Relaxed structures from a DFT study of anatase TiO2 with 2 Sn for Ti in 8 formula units; one quasi-random cell, stress-free

They can include metastable forms, forms that only their symmetry keeps from distorting, and reference structures, such as a clean host or a free molecule. Many lattices were held, and may come from another functional. Learned potentials proposed many of the starting structures, and made any amorphous part.

A crystal, started in the anatase structure (SnTi3O8), relaxed in PBEsol with the lattice free:
{"group": "C2/m", "cell": {"a": 7.65, "b": 7.599, "c": 9.888, "beta": 90.02}, "sites": [["O", "4i", 0.117, 0, 0.9243], ["O", "4i", 0.1235, 0, 0.3373], ["O", "4i", 0.1268, 0.5, 0.3397], ["O", "4i", 0.1343, 0.5, 0.9197], ["O", "8j", 0.1236, 0.2421, 0.1807], ["O", "8j", 0.125, 0.2508, 0.5796], ["Sn", "4i", 0.1255, 0.5, 0.1291], ["Ti", "4i", 0.12, 0, 0.1304], ["Ti", "8j", 0.1252, 0.2469, 0.3822]]}

A crystal, started in the anatase structure (SnTi3O8), relaxed in r2SCAN+rVV10 with the lattice free:
{"group": "C2/m", "cell": {"a": 7.651, "b": 7.611, "c": 9.826, "beta": 90.01}, "sites": [["O", "4i", 0.1176, 0, 0.9226], ["O", "4i", 0.1235, 0, 0.3374], ["O", "4i", 0.1265, 0.5, 0.34], ["O", "4i", 0.1334, 0.5, 0.9185], ["O", "8j", 0.124, 0.2428, 0.1788], ["O", "8j", 0.125, 0.2506, 0.5804], ["Sn", "4i", 0.1256, 0.5, 0.1288], ["Ti", "4i", 0.1201, 0, 0.1303], ["Ti", "8j", 0.1252, 0.2473, 0.3814]]}

A crystal, started in the anatase structure (SnTi3O8), relaxed in LDA with the lattice free:
{"group": "C2/m", "cell": {"a": 7.587, "b": 7.54, "c": 9.809, "beta": 90.01}, "sites": [["O", "4i", 0.1171, 0, 0.9243], ["O", "4i", 0.1235, 0, 0.3373], ["O", "4i", 0.1269, 0.5, 0.3402], ["O", "4i", 0.1342, 0.5, 0.9193], ["O", "8j", 0.1235, 0.2423, 0.1806], ["O", "8j", 0.125, 0.2508, 0.58], ["Sn", "4i", 0.1257, 0.5, 0.1292], ["Ti", "4i", 0.1202, 0, 0.1306], ["Ti", "8j", 0.1252, 0.2471, 0.3822]]}
